Relaxed crystal structures

Cu3MgGe4O12 (Pmma), relaxed in r2SCAN+U:
{"group": "Pmma", "cell": {"a": 8.45, "b": 11.813, "c": 4.779}, "sites": [["Mg", "2c", 0, 0, 0.5], ["Cu", "2d", 0, 0.5, 0.5], ["Cu", "4h", 0, 0.2494, 0.5], ["Ge", "4k", 0.25, 0.1267, 0.0634], ["Ge", "4k", 0.25, 0.3751, 0.0699], ["O", "2e", 0.25, 0, 0.8488], ["O", "2f", 0.25, 0.5, 0.8618], ["O", "4k", 0.25, 0.2515, 0.8549], ["O", "8l", 0.0839, 0.1255, 0.2759], ["O", "8l", 0.0817, 0.3748, 0.2808]]}

Cu3MgSi4O12 (P21), relaxed in r2SCAN+U:
{"group": "P2_1", "cell": {"a": 9.843, "b": 8.98, "c": 5.235, "beta": 111.78}, "sites": [["Mg", "2a", 0.2519, 0.65, 0.9839], ["Cu", "2a", 0.2505, 0.8454, 0.484], ["Cu", "2a", 0.2469, 0.0026, 0.9771], ["Cu", "2a", 0.249, 0.4974, 0.478], ["Si", "2a", 0.0471, 0.3409, 0.0398], ["Si", "2a", 0.0473, 0.1654, 0.543], ["Si", "2a", 0.551, 0.8357, 1.0059], ["Si", "2a", 0.5523, 0.6595, 0.5083], ["O", "2a", 0.8693, 0.334, 0.909], ["O", "2a", 0.871, 0.1665, 0.4149], ["O", "2a", 0.1223, 0.5031, 0.094], ["O", "2a", 0.1204, 1.0027, 0.6009], ["O", "2a", 0.1083, 0.2674, 0.3487], ["O", "2a", 0.1106, 0.2408, 0.8496], ["O", "2a", 0.3714, 0.8399, 0.8797], ["O", "2a", 0.3758, 0.6479, 0.3839], ["O", "2a", 0.6348, 0.9877, 0.1382], ["O", "2a", 0.6376, 0.5084, 0.6431], ["O", "2a", 0.6005, 0.7106, 0.2526], ["O", "2a", 0.6009, 0.7857, 0.7528]]}

Cu3MgSi4O12 (Pmma), relaxed in r2SCAN+U:
{"group": "Pmma", "cell": {"a": 8.747, "b": 11.359, "c": 4.604}, "sites": [["Mg", "2c", 0, 0, 0.5], ["Cu", "2d", 0, 0.5, 0.5], ["Cu", "4h", 0, 0.2497, 0.5], ["Si", "4k", 0.25, 0.1267, 0.0885], ["Si", "4k", 0.25, 0.3751, 0.0923], ["O", "2e", 0.25, 0, 0.8939], ["O", "2f", 0.25, 0.5, 0.904], ["O", "4k", 0.25, 0.2513, 0.8982], ["O", "8l", 0.0978, 0.1254, 0.2838], ["O", "8l", 0.0967, 0.3748, 0.2883]]}

Cu3MgSi4O12 (Pmna), relaxed in r2SCAN+U:
{"group": "Pmna", "cell": {"a": 11.356, "b": 4.61, "c": 8.73}, "sites": [["Mg", "2d", 0, 0.5, 0], ["Cu", "2c", 0.5, 0.5, 0], ["Cu", "4f", 0.2506, 0.5, 0], ["Si", "8i", 0.1258, 0.0901, 0.251], ["O", "4h", 0, 0.899, 0.2451], ["O", "4g", 0.25, 0.898, 0.25], ["O", "8i", 0.1263, 0.2902, 0.1003], ["O", "8i", 0.3758, 0.2811, 0.0937]]}

Cu3ZnSi4O12 (Pmn21), relaxed in r2SCAN+U:
{"group": "Pmn2_1", "cell": {"a": 11.374, "b": 4.685, "c": 8.792}, "sites": [["Zn", "2a", 0, 0.5933, 0.0313], ["Cu", "2a", 0.5, 0.5407, 0.0076], ["Cu", "4b", 0.2511, 0.5378, 0.0032], ["Si", "4b", 0.1264, 0.1076, 0.2396], ["Si", "4b", 0.1254, 0.8974, 0.7389], ["O", "2a", 0, 0.9202, 0.2206], ["O", "2a", 0, 0.0797, 0.7281], ["O", "4b", 0.2493, 0.9182, 0.2262], ["O", "4b", 0.1265, 0.3394, 0.1052], ["O", "4b", 0.1278, 0.7454, 0.9032], ["O", "4b", 0.3751, 0.3267, 0.099], ["O", "4b", 0.3767, 0.7475, 0.906]]}

Cu3MgSi4O12 (Pmc21), relaxed in r2SCAN+U:
{"group": "Pmc2_1", "cell": {"a": 11.238, "b": 4.748, "c": 8.832}, "sites": [["Mg", "2a", 0, 0.6213, 0.056], ["Cu", "2b", 0.5, 0.4596, -0.0481], ["Cu", "4c", 0.2487, 0.5142, -0.0105], ["Si", "4c", 0.1279, 0.1181, 0.248], ["Si", "4c", 0.3743, 0.1122, 0.2204], ["O", "2a", 0, 0.9326, 0.2236], ["O", "2b", 0.5, 0.9299, 0.23], ["O", "4c", 0.2499, 0.9261, 0.2285], ["O", "4c", 0.1276, 0.361, 0.1214], ["O", "4c", 0.1245, 0.7594, 0.9172], ["O", "4c", 0.374, 0.2705, 0.058], ["O", "4c", 0.372, 0.6692, 0.8608]]}

Cu3MgSi4O12 (P21/m), relaxed in r2SCAN+U:
{"group": "P2_1/m", "cell": {"a": 4.735, "b": 11.236, "c": 8.807, "beta": 91.5}, "sites": [["Mg", "2e", 0.6063, 0.25, 0.0652], ["Cu", "2b", 0.5, 0, 0], ["Cu", "2d", 0.5, 0, 0.5], ["Cu", "2e", 0.4408, 0.25, 0.5412], ["Si", "4f", 0.1148, 0.3776, 0.2603], ["Si", "4f", 0.8903, 0.376, 0.7681], ["O", "4f", 0.3516, 0.3779, 0.1336], ["O", "4f", 0.2478, 0.3749, 0.4312], ["O", "4f", 0.7446, 0.3761, 0.931], ["O", "4f", 0.6601, 0.3779, 0.6287], ["O", "2e", 0.9276, 0.25, 0.2373], ["O", "2e", 0.0726, 0.25, 0.7556], ["O", "4f", 0.9222, 0.4998, 0.2453]]}

Cu3MgSi4O12 (P2/m), relaxed in r2SCAN+U:
{"group": "P2/m", "cell": {"a": 4.641, "b": 2.846, "c": 17.686, "beta": 95.66}, "sites": [["Mg", "1a", 0, 0, 0], ["Cu", "1c", 0, 0, 0.5], ["Cu", "2m", 0.9033, 0, 0.2487], ["Si", "2n", 0.5547, 0.5, 0.108], ["Si", "2n", 0.3493, 0.5, 0.3745], ["O", "2n", 0.794, 0.5, 0.0497], ["O", "2m", 0.3619, 0, 0.0963], ["O", "2n", 0.6885, 0.5, 0.1963], ["O", "2n", 0.1215, 0.5, 0.2993], ["O", "2m", 0.5352, 0, 0.3735], ["O", "2n", 0.1908, 0.5, 0.4519]]}

Cu3NiSi4O12 (P2/m), relaxed in r2SCAN+U:
{"group": "P2/m", "cell": {"a": 4.607, "b": 2.848, "c": 17.758, "beta": 95.93}, "sites": [["Ni", "1a", 0, 0, 0], ["Cu", "1c", 0, 0, 0.5], ["Cu", "2m", 0.9015, 0, 0.2484], ["Si", "2n", 0.5501, 0.5, 0.1078], ["Si", "2n", 0.349, 0.5, 0.3747], ["O", "2n", 0.7909, 0.5, 0.0497], ["O", "2m", 0.3571, 0, 0.0961], ["O", "2n", 0.6854, 0.5, 0.1959], ["O", "2n", 0.1202, 0.5, 0.2994], ["O", "2m", 0.5362, 0, 0.374], ["O", "2n", 0.1892, 0.5, 0.4515]]}

Cu3MgSi4O12 (P-1), relaxed in r2SCAN+U:
{"group": "P-1", "cell": {"a": 9.856, "b": 8.991, "c": 5.237, "alpha": 88.41, "beta": 111.76, "gamma": 92.82}, "sites": [["Mg", "2i", 0.2554, 0.6493, 0.2306], ["Cu", "2i", 0.2483, 0.8463, 0.7357], ["Cu", "2i", 0.2491, 0.0016, 0.2335], ["Cu", "2i", 0.2457, 0.495, 0.7205], ["Si", "2i", 0.0446, 0.3399, 0.2917], ["Si", "2i", 0.046, 0.166, 0.7996], ["Si", "2i", 0.4448, 0.339, 0.2397], ["Si", "2i", 0.448, 0.1608, 0.7505], ["O", "2i", 0.132, 0.8332, 0.3391], ["O", "2i", 0.1319, 0.6719, 0.8287], ["O", "2i", 0.1187, 0.5053, 0.3364], ["O", "2i", 0.1187, 0.0067, 0.8601], ["O", "2i", 0.1109, 0.2716, 0.6065], ["O", "2i", 0.1047, 0.244, 0.1005], ["O", "2i", 0.3734, 0.8397, 0.1317], ["O", "2i", 0.3795, 0.6399, 0.6301], ["O", "2i", 0.3561, 0.4849, 0.1031], ["O", "2i", 0.3647, 0.0049, 0.6194], ["O", "2i", 0.399, 0.209, 1.0022], ["O", "2i", 0.3961, 0.2806, 0.4949]]}
